Relaxed surfaces of Cu2Si (P-62m)

Miller indices refer to the conventional cell with roughly a = 7.0 Å, c = 2.7 Å. A slab's termination, or an adsorbate's site, needn't be the most stable one. Unless it was free, the lattice is the bulk crystal's, which may come from another functional.

A (11-21) slab (30 Cu and 15 Si atoms), relaxed in r2SCAN with the first 13 atoms held:
45
Lattice="7.3776 0 0 -2.2759 7.0178 0 0 0 23.5611" pbc="T T F"
Si 5.573 4.283 10.21
Si 2.355 6.622 10.21
Si 1.884 2.591 11.257
Cu 0.453 0.623 11.459
Cu 4.274 2.853 11.68
Cu 1.395 4.946 11.68
Cu 4.015 5.523 11.803
Cu 3.073 0.476 12.031
Cu -0.495 3.07 12.031
Si 5.573 0.9 12.304
Si -0.863 5.578 12.304
Si 2.826 3.887 13.351
Cu 1.395 1.919 13.553
Si 0.005 0.007 7.083
Cu 3.706 5.097 7.475
Cu 2.363 0.192 7.61
Cu -0.547 2.307 7.61
Cu 5.043 0.428 7.904
Si 4.61 2.941 7.854
Cu 2.201 3.027 7.853
Cu -1.148 4.929 7.904
Si 1.375 5.293 7.854
Si 0.963 1.324 9.127
Cu 3.397 1.57 9.541
Cu 0.446 3.716 9.541
Cu 4.648 6.393 9.463
Cu 3.099 4.263 9.854
Cu 5.935 1.803 10.001
Cu -0.116 6.201 10.001
Cu 5.179 4.157 13.717
Cu 2.357 6.209 13.717
Cu 3.99 1.775 14.033
Cu 0.457 4.343 14.033
Cu 4.956 6.817 13.991
Si 6.526 2.201 14.47
Si 0.08 6.886 14.47
Si 3.762 5.175 15.672
Cu 5.47 0.46 15.786
Cu -1.25 5.345 15.786
Cu 0.907 1.248 15.892
Cu 2.377 3.27 15.857
Cu 4.943 3.033 16.072
Cu 1.36 5.638 16.072
Si 3.308 1.136 16.451
Si 0.06 3.497 16.451

A (11-21) slab (30 Cu and 15 Si atoms), relaxed in r2SCAN with the first 23 atoms held:
45
Lattice="7.3776 0 0 -2.2759 7.0178 0 0 0 23.5611" pbc="T T F"
Si 3.308 1.136 5.86
Si 0.06 3.497 5.86
Cu 4.943 3.033 6.239
Cu 1.36 5.638 6.239
Cu 0.907 1.248 6.419
Cu 5.47 0.46 6.525
Cu 2.377 3.27 6.454
Cu -1.25 5.345 6.525
Si 3.762 5.175 6.64
Si 6.526 2.201 7.841
Si 0.08 6.886 7.841
Cu 3.99 1.775 8.279
Cu 0.457 4.343 8.279
Cu 4.956 6.817 8.32
Cu 5.179 4.157 8.594
Cu 2.357 6.209 8.594
Cu 1.395 1.919 8.758
Si 2.826 3.887 8.96
Si 5.573 0.9 10.007
Si -0.863 5.578 10.007
Cu 3.073 0.476 10.28
Cu -0.495 3.07 10.28
Cu 4.015 5.523 10.508
Cu 4.26 2.828 10.64
Cu 1.376 4.925 10.64
Cu 0.453 0.623 10.785
Si 1.857 2.554 11.126
Cu 5.922 1.715 12.302
Si 5.496 4.161 12.253
Cu -0.195 6.162 12.302
Si 2.262 6.512 12.253
Cu 3.071 4.224 12.463
Cu 3.395 1.54 12.79
Cu 0.417 3.705 12.79
Cu 4.628 6.366 12.828
Si 0.942 1.295 13.175
Cu 5.036 0.427 14.465
Si 4.591 2.914 14.503
Cu 2.18 2.999 14.479
Cu -1.147 4.922 14.465
Si 1.356 5.266 14.503
Cu 2.343 0.179 14.704
Cu -0.552 2.284 14.704
Cu 3.692 5.078 14.849
Si 5.092 7.004 15.232

A (11-21) slab with H added as an adsorbate (30 Cu, 1 H and 15 Si atoms), relaxed in r2SCAN with the first 23 atoms held:
46
Lattice="7.3776 0 0 -2.2759 7.0178 0 0 0 23.5611" pbc="T T F"
Si 3.308 1.136 5.86
Si 0.06 3.497 5.86
Cu 4.943 3.033 6.239
Cu 1.36 5.638 6.239
Cu 0.907 1.248 6.419
Cu 5.47 0.46 6.525
Cu 2.377 3.27 6.454
Cu -1.25 5.345 6.525
Si 3.762 5.175 6.64
Si 6.526 2.201 7.841
Si 0.08 6.886 7.841
Cu 3.99 1.775 8.279
Cu 0.457 4.343 8.279
Cu 4.956 6.817 8.32
Cu 5.179 4.157 8.594
Cu 2.357 6.209 8.594
Cu 1.395 1.919 8.758
Si 2.826 3.887 8.96
Si 5.573 0.9 10.007
Si -0.863 5.578 10.007
Cu 3.073 0.476 10.28
Cu -0.495 3.07 10.28
Cu 4.015 5.523 10.508
Cu 4.31 2.896 10.664
Cu 1.335 4.897 10.683
Cu 0.48 0.564 10.837
Si 1.801 2.553 11.131
Cu 5.985 1.566 12.213
Cu -0.073 6.247 12.306
Si 2.35 6.499 12.313
Cu 3.03 4.189 12.423
Cu 3.439 1.558 12.599
Cu 0.275 3.549 12.875
Cu 4.705 6.167 12.852
Si 0.938 1.152 13.263
Si 5.157 3.501 13.352
Cu 2.183 2.879 14.443
Cu -0.887 5.153 14.435
Si 1.485 5.181 14.399
Cu 6.516 1.985 14.616
Cu 2.611 0.356 14.787
Cu 3.875 4.772 14.836
Cu 5.103 0.024 14.916
Si -2.203 6.877 15.273
Si 4.208 2.176 15.444
H 4.37 2.587 16.876

A (11-21) slab with H added as an adsorbate (30 Cu, 1 H and 15 Si atoms), relaxed in r2SCAN with the first 23 atoms held:
46
Lattice="7.3776 0 0 -2.2759 7.0178 0 0 0 23.5611" pbc="T T F"
Si 0.005 0.007 5.833
Cu 3.706 5.097 6.225
Cu 2.363 0.192 6.36
Cu -0.547 2.307 6.36
Si 4.61 2.941 6.604
Cu 2.201 3.027 6.603
Si 1.375 5.293 6.604
Cu 5.043 0.428 6.654
Cu -1.148 4.929 6.654
Si 0.963 1.324 7.877
Cu 4.648 6.393 8.213
Cu 3.397 1.57 8.291
Cu 0.446 3.716 8.291
Cu 3.099 4.263 8.604
Cu 5.935 1.803 8.751
Cu -0.116 6.201 8.751
Si 5.573 4.283 8.96
Si 2.355 6.622 8.96
Si 1.884 2.591 10.007
Cu 0.453 0.623 10.209
Cu 4.274 2.853 10.43
Cu 1.395 4.946 10.43
Cu 4.015 5.523 10.553
Cu 3.064 0.48 10.709
Cu -0.502 3.061 10.77
Si 5.624 0.913 11.115
Si -0.878 5.619 11.117
Cu 1.442 1.919 12.245
Si 2.848 3.938 12.334
Cu 2.279 6.244 12.431
Cu 5.205 4.143 12.504
Cu 4.009 1.821 12.672
Cu 0.442 4.351 12.758
Cu 4.994 6.896 12.844
Si 6.587 2.253 13.332
Si 2.48 0.056 13.519
Si 3.771 5.218 14.439
Cu 5.318 0.512 14.459
Cu -1.22 5.373 14.513
Cu 1.058 1.484 14.678
Cu 1.401 5.582 14.819
Cu 4.96 3.055 14.915
Cu 2.481 3.415 15.256
Si 0.095 3.596 15.266
Si 3.375 1.278 15.601
H 3.221 0.725 16.986

A (11-21) slab with CH3 added as an adsorbate (1 C, 30 Cu, 3 H and 15 Si atoms), relaxed in r2SCAN with the first 23 atoms held:
49
Lattice="7.3776 0 0 -2.2759 7.0178 0 0 0 23.5611" pbc="T T F"
Si 3.308 1.136 5.86
Si 0.06 3.497 5.86
Cu 4.943 3.033 6.239
Cu 1.36 5.638 6.239
Cu 0.907 1.248 6.419
Cu 5.47 0.46 6.525
Cu 2.377 3.27 6.454
Cu -1.25 5.345 6.525
Si 3.762 5.175 6.64
Si 6.526 2.201 7.841
Si 0.08 6.886 7.841
Cu 3.99 1.775 8.279
Cu 0.457 4.343 8.279
Cu 4.956 6.817 8.32
Cu 5.179 4.157 8.594
Cu 2.357 6.209 8.594
Cu 1.395 1.919 8.758
Si 2.826 3.887 8.96
Si 5.573 0.9 10.007
Si -0.863 5.578 10.007
Cu 3.073 0.476 10.28
Cu -0.495 3.07 10.28
Cu 4.015 5.523 10.508
Cu 4.308 2.891 10.663
Cu 1.328 4.887 10.681
Cu 0.478 0.567 10.831
Si 1.803 2.548 11.131
Cu 5.984 1.585 12.22
Cu -0.08 6.247 12.305
Si 2.349 6.503 12.254
Cu 3.024 4.19 12.415
Cu 3.447 1.563 12.624
Cu 4.7 6.192 12.846
Cu 0.275 3.587 12.862
Si 0.94 1.184 13.245
Si 5.154 3.536 13.342
Cu -0.907 5.184 14.444
Si 1.461 5.21 14.396
Cu 2.173 2.91 14.455
Cu 6.531 2.056 14.611
Cu 5.086 0.111 14.683
Cu 2.59 0.386 14.789
Cu 3.851 4.816 14.811
Si -2.226 6.932 15.259
Si 4.202 2.217 15.467
C 4.404 2.562 17.324
H 5.136 3.354 17.491
H 4.752 1.658 17.828
H 3.454 2.869 17.761

A (11-21) slab with CH3 added as an adsorbate (1 C, 30 Cu, 3 H and 15 Si atoms), relaxed in r2SCAN with the first 23 atoms held:
49
Lattice="7.3776 0 0 -2.2759 7.0178 0 0 0 23.5611" pbc="T T F"
Si 0.005 0.007 5.833
Cu 3.706 5.097 6.225
Cu 2.363 0.192 6.36
Cu -0.547 2.307 6.36
Si 4.61 2.941 6.604
Cu 2.201 3.027 6.603
Si 1.375 5.293 6.604
Cu 5.043 0.428 6.654
Cu -1.148 4.929 6.654
Si 0.963 1.324 7.877
Cu 4.648 6.393 8.213
Cu 3.397 1.57 8.291
Cu 0.446 3.716 8.291
Cu 3.099 4.263 8.604
Cu 5.935 1.803 8.751
Cu -0.116 6.201 8.751
Si 5.573 4.283 8.96
Si 2.355 6.622 8.96
Si 1.884 2.591 10.007
Cu 0.453 0.623 10.209
Cu 4.274 2.853 10.43
Cu 1.395 4.946 10.43
Cu 4.015 5.523 10.553
Cu -0.486 3.066 10.703
Cu 3.069 0.467 10.765
Si 5.625 0.909 11.135
Si -0.867 5.63 11.109
Cu 1.376 1.963 12.246
Si 2.869 3.924 12.331
Cu 5.239 4.094 12.427
Cu 2.338 6.231 12.502
Cu 0.5 4.378 12.672
Cu 3.988 1.761 12.758
Cu 5.021 6.869 12.844
Si 0.107 6.948 13.327
Si -0.706 2.39 13.534
Si 3.804 5.205 14.44
Cu 5.487 0.502 14.506
Cu -1.147 5.192 14.464
Cu 1.082 1.459 14.674
Cu 4.867 3.054 14.805
Cu 1.374 5.659 14.914
Cu 2.473 3.412 15.199
Si 3.386 1.195 15.262
Si 0.18 3.606 15.649
C -0.324 3.265 17.446
H 6.471 2.346 17.522
H -0.925 4.087 17.836
H 0.57 3.159 18.063

A (11-21) slab (30 Cu and 15 Si atoms), relaxed in r2SCAN with the first 23 atoms held:
45
Lattice="7.3776 0 0 -2.2759 7.0178 0 0 0 23.5611" pbc="T T F"
Si 3.308 1.136 5.86
Si 0.06 3.497 5.86
Cu 4.943 3.033 6.239
Cu 1.36 5.638 6.239
Cu 0.907 1.248 6.419
Cu 5.47 0.46 6.525
Cu 2.377 3.27 6.454
Cu -1.25 5.345 6.525
Si 3.762 5.175 6.64
Si 6.526 2.201 7.841
Si 0.08 6.886 7.841
Cu 3.99 1.775 8.279
Cu 0.457 4.343 8.279
Cu 4.956 6.817 8.32
Cu 5.179 4.157 8.594
Cu 2.357 6.209 8.594
Cu 1.395 1.919 8.758
Si 2.826 3.887 8.96
Si 5.573 0.9 10.007
Si -0.863 5.578 10.007
Cu 3.073 0.476 10.28
Cu -0.495 3.07 10.28
Cu 4.015 5.523 10.508
Cu 1.328 4.895 10.646
Cu 4.314 2.907 10.69
Cu 0.473 0.566 10.815
Si 1.819 2.545 11.111
Cu 5.992 1.554 12.239
Si 2.325 6.515 12.22
Cu -0.095 6.244 12.283
Cu 2.96 4.205 12.445
Cu 3.449 1.611 12.693
Cu 0.286 3.615 12.798
Cu 4.693 6.166 12.846
Si 5.201 3.641 13.085
Si 0.931 1.183 13.217
Cu -0.898 5.15 14.432
Si 1.475 5.246 14.381
Cu 2.039 2.928 14.496
Cu 6.578 2.133 14.605
Cu 5.14 0.12 14.654
Cu 2.579 0.37 14.748
Cu 3.883 4.748 14.831
Si 4.211 2.293 15.049
Si -2.2 6.931 15.239

A (11-21) slab (30 Cu and 15 Si atoms), relaxed in r2SCAN with the first 23 atoms held:
45
Lattice="7.3776 0 0 -2.2759 7.0178 0 0 0 23.5611" pbc="T T F"
Si 0.005 0.007 5.833
Cu 3.706 5.097 6.225
Cu 2.363 0.192 6.36
Cu -0.547 2.307 6.36
Si 4.61 2.941 6.604
Cu 2.201 3.027 6.603
Si 1.375 5.293 6.604
Cu 5.043 0.428 6.654
Cu -1.148 4.929 6.654
Si 0.963 1.324 7.877
Cu 4.648 6.393 8.213
Cu 3.397 1.57 8.291
Cu 0.446 3.716 8.291
Cu 3.099 4.263 8.604
Cu 5.935 1.803 8.751
Cu -0.116 6.201 8.751
Si 5.573 4.283 8.96
Si 2.355 6.622 8.96
Si 1.884 2.591 10.007
Cu 0.453 0.623 10.209
Cu 4.274 2.853 10.43
Cu 1.395 4.946 10.43
Cu 4.015 5.523 10.553
Cu 3.086 0.487 10.751
Cu -0.49 3.085 10.755
Si 5.617 0.92 11.105
Si -0.855 5.631 11.111
Cu 1.425 1.962 12.229
Si 2.873 3.95 12.297
Cu 5.225 4.155 12.473
Cu 2.341 6.251 12.473
Cu 4.015 1.798 12.779
Cu 0.477 4.372 12.784
Cu 4.989 6.864 12.77
Si 6.582 2.26 13.262
Si 0.116 6.959 13.262
Si 3.765 5.178 14.444
Cu 5.516 0.488 14.528
Cu -1.236 5.394 14.527
Cu 0.992 1.369 14.618
Cu 4.984 3.061 14.866
Cu 1.375 5.685 14.863
Cu 2.432 3.354 15.089
Si 3.381 1.186 15.213
Si 0.081 3.583 15.221

A (10-11) slab (60 Cu and 30 Si atoms), relaxed in r2SCAN with the first 32 atoms held:
90
Lattice="7.3776 0 0 0.9419 12.1862 0 0 0 26.1966" pbc="T T F"
Si 1.413 4.642 11.089
Si 5.573 10.735 11.089
Cu 2.373 2.415 11.173
Cu 6.532 8.508 11.173
Cu 3.912 4.522 11.578
Cu 8.072 10.615 11.578
Cu 6.532 5.022 11.893
Cu 3.314 11.115 11.893
Cu 4.263 0.811 12.207
Cu 1.045 6.904 12.207
Cu 6.871 0.895 12.612
Cu 3.653 6.988 12.612
Si 5.573 2.943 12.696
Si 2.355 9.036 12.696
Si 1.884 0.995 13.098
Cu 0.694 3.247 13.098
Si 6.044 7.088 13.098
Cu 4.854 9.34 13.098
Si 2.355 5.14 13.5
Si 6.515 11.233 13.5
Cu 3.314 2.912 13.585
Cu 7.474 9.005 13.585
Cu 4.854 5.019 13.99
Cu 1.636 11.113 13.99
Cu 7.474 5.52 14.304
Cu 4.256 11.613 14.304
Cu 5.205 1.308 14.618
Cu 1.987 7.402 14.618
Cu 0.435 1.392 15.023
Cu 4.595 7.485 15.023
Si 6.515 3.44 15.108
Si 3.297 9.534 15.108
Cu 4.82 4.047 7.454
Cu 6.534 5.987 7.743
Cu 3.4 12.15 7.737
Si 3.749 1.99 7.799
Si 7.855 8.015 7.944
Cu 1.757 6.037 7.977
Cu 5.972 12.147 8.018
Si 4.158 6.189 8.075
Si 0.062 0.023 8.152
Cu 6.235 2.172 8.398
Si 0.377 4.104 8.385
Cu 2.962 8.29 8.374
Si 4.593 10.254 8.518
Cu 1.415 2.019 8.616
Cu 5.532 8.126 8.568
Cu 2.862 4.05 9.124
Cu 7.087 10.119 9.098
Cu 2.355 10.579 9.415
Cu 5.689 4.478 9.666
Cu 3.353 0.33 9.99
Cu 7.507 6.416 9.984
Si 4.59 2.442 10.205
Si 1.382 8.543 10.214
Cu 5.971 0.395 10.306
Cu 2.745 6.474 10.273
Si 5.082 6.609 10.542
Si 0.944 0.496 10.566
Cu 3.915 8.873 10.721
Cu 7.182 2.733 10.762
Cu 1.613 3.75 15.455
Cu 5.774 9.792 15.454
Si 6.994 7.592 15.624
Si 2.805 1.513 15.655
Cu 4.246 3.359 15.905
Cu 1.025 9.478 15.906
Si 3.316 5.66 15.967
Si 7.479 11.764 15.993
Cu 5.771 5.499 16.194
Cu 2.547 11.596 16.228
Cu 5.162 12.01 16.547
Cu 1.102 6.013 16.746
Cu 6.181 1.889 17.08
Cu 2.955 7.953 17.097
Cu 1.3 1.969 17.608
Cu 5.474 8.087 17.592
Si 7.48 3.983 17.668
Cu 2.618 4.204 17.797
Si 4.324 10.095 17.836
Cu 6.793 10.26 17.813
Si 7.897 8.062 18.038
Si 3.672 2.018 18.114
Cu 5.128 3.932 18.199
Si 4.231 6.119 18.243
Cu 1.95 10.015 18.19
Si 0.022 0.017 18.397
Cu 6.625 6.05 18.422
Cu 3.402 12.142 18.497
Cu 5.078 0.276 18.753

A (10-11) slab (30 Cu and 15 Si atoms), relaxed in r2SCAN with the first 18 atoms held:
45
Lattice="6.8906 0 0 3.4453 6.5237 0 0 0 25.8823" pbc="T T F"
Cu 4.343 1.065 10.687
Si 6.891 1.065 10.687
Si 3.445 3.417 11.089
Cu 5.863 3.226 11.173
Cu 4.719 5.571 11.578
Cu 2.055 1.598 11.893
Cu 8.164 4.148 12.207
Cu 9.308 6.494 12.612
Si 6.891 6.302 12.696
Cu 4.343 2.13 13.098
Si 6.891 2.13 13.098
Si 3.445 4.483 13.5
Cu 5.863 4.291 13.585
Cu 1.274 0.113 13.99
Cu 2.055 2.663 14.304
Cu 8.164 5.213 14.618
Cu 5.863 1.035 15.023
Si 3.445 0.843 15.108
Cu 5.597 6.085 7.462
Cu 1.227 2.053 7.715
Si 6.919 4.17 7.814
Cu 2.417 4.329 8.003
Si 6.866 0.016 8.112
Cu 7.911 6.467 8.339
Si 3.471 2.208 8.402
Cu 5.811 2.134 8.662
Cu 4.68 4.385 9.143
Cu 2.09 0.58 9.647
Cu 8.157 3.105 9.969
Si 6.886 5.193 10.193
Cu 9.352 5.457 10.265
Cu 4.328 3.167 15.453
Si 6.881 3.195 15.631
Cu 5.889 5.32 15.882
Si 3.426 5.566 15.971
Cu 1.278 1.143 16.197
Cu 2.088 3.769 16.747
Cu 8.146 6.302 17.11
Cu 5.751 2.071 17.616
Si 3.425 1.932 17.668
Cu 4.421 4.264 17.775
Si 6.89 4.194 18.043
Cu 5.838 6.346 18.19
Si 0.04 0.058 18.254
Cu 1.207 2.146 18.431

A (30-32) slab (60 Cu and 30 Si atoms), relaxed in r2SCAN:
90
Lattice="6.8906 0 0 0 14.3172 0 0 0 24.2681" pbc="T T F"
Si 0.034 4.099 7.249
Si 3.379 6.45 7.173
Si 0.091 8.932 7.185
Cu 2.344 4.31 7.341
Cu 1.217 1.961 7.447
Cu 0.964 6.493 7.353
Cu 2.415 8.635 7.379
Cu 1.349 10.965 7.502
Cu 1.945 13.537 7.505
Si 3.528 11.886 7.949
Cu 5.501 7.276 8.031
Si 6.764 0.085 8.052
Cu 5.715 2.223 8.118
Si 3.42 2.327 8.104
Cu 4.707 4.626 8.204
Cu 4.801 9.804 8.216
Cu 5.885 12.191 8.243
Cu 4.346 14.296 8.314
Si 6.81 5.513 9.296
Si 3.516 7.868 9.33
Cu 2.394 5.744 9.449
Si 0.02 10.281 9.383
Cu 2.108 0.737 9.469
Cu 1.18 3.403 9.5
Cu 0.922 7.959 9.461
Cu 2.556 10.135 9.505
Cu 1.222 12.407 9.615
Si 6.862 1.429 10.32
Si 3.429 3.758 10.317
Cu 4.733 11.197 10.442
Si 3.427 13.285 10.362
Cu 5.847 13.591 10.412
Cu 4.355 1.452 10.514
Cu 4.719 6 10.549
Cu 5.538 8.619 10.469
Cu 5.795 3.644 10.575
Si 0.053 6.876 11.446
Cu 2.46 7.145 11.543
Cu 2.034 2.181 11.586
Cu 1.385 4.758 11.604
Si 3.46 9.307 11.56
Si 6.879 11.724 11.597
Cu 0.884 9.302 11.651
Cu 2.447 11.511 11.743
Cu 1.264 13.917 11.684
Cu 5.893 0.744 12.525
Cu 4.329 2.953 12.617
Cu 4.709 12.655 12.584
Si 3.434 0.531 12.671
Si 0.014 2.948 12.709
Cu 5.905 5.11 12.725
Cu 4.83 7.496 12.664
Cu 5.479 10.074 12.682
Si 3.499 5.379 12.822
Cu 1.274 6.255 13.719
Cu 2.35 8.611 13.693
Cu 1.287 1.057 13.826
Cu 2.093 3.636 13.799
Cu 0.91 10.803 13.754
Si 3.417 10.826 13.948
Cu 2.402 12.982 13.857
Si 6.872 13.287 13.906
Si 6.874 8.497 13.951
Cu 4.667 14.165 14.653
Cu 6.001 2.12 14.763
Cu 4.367 4.296 14.807
Cu 5.839 6.51 14.819
Cu 4.625 8.852 14.768
Cu 5.553 11.518 14.799
Si 3.465 1.974 14.885
Si 0.071 4.387 14.939
Si 3.364 6.741 14.972
Cu 2.44 0.064 16.025
Cu 0.9 12.276 15.954
Cu 1.356 2.451 16.052
Cu 1.262 7.629 16.064
Cu 2.269 10.032 16.15
Cu 2.056 4.979 16.237
Si 6.865 9.928 16.164
Si 3.319 12.17 16.216
Si 0.083 0.369 16.319
Cu 4.794 1.29 16.766
Cu 4.662 10.294 16.821
Cu 5.39 13.035 16.763
Cu 5.86 3.619 16.889
Cu 4.409 5.762 16.915
Cu 5.79 7.945 16.927
Si 3.479 8.156 17.019
Si 3.537 3.323 17.083
Si 6.824 5.805 17.095

A (10-10) slab (18 Cu and 9 Si atoms), relaxed in r2SCAN:
27
Lattice="2.6361 0 0 0 6.8906 0 0 0 30.4867" pbc="T T F"
Si 1.318 3.512 7.187
Cu 0 5.563 7.261
Cu 1.318 1.118 7.531
Si 0 0.015 9.223
Cu 0 2.585 9.306
Cu 1.318 4.82 9.35
Cu 1.318 1.012 11.027
Si 1.318 3.429 11.286
Cu 0 5.619 11.504
Cu 0 2.148 13.026
Si 1.318 6.873 13.242
Cu 1.318 4.45 13.473
Cu 1.318 1.356 15.243
Si 0 3.415 15.243
Cu 0 5.962 15.243
Cu 1.318 4.45 17.013
Si 1.318 6.873 17.245
Cu 0 2.148 17.461
Cu 0 5.619 18.983
Si 1.318 3.429 19.201
Cu 1.318 1.012 19.459
Cu 1.318 4.82 21.136
Cu 0 2.585 21.181
Si 0 0.015 21.263
Cu 1.318 1.118 22.956
Cu 0 5.563 23.226
Si 1.318 3.512 23.3
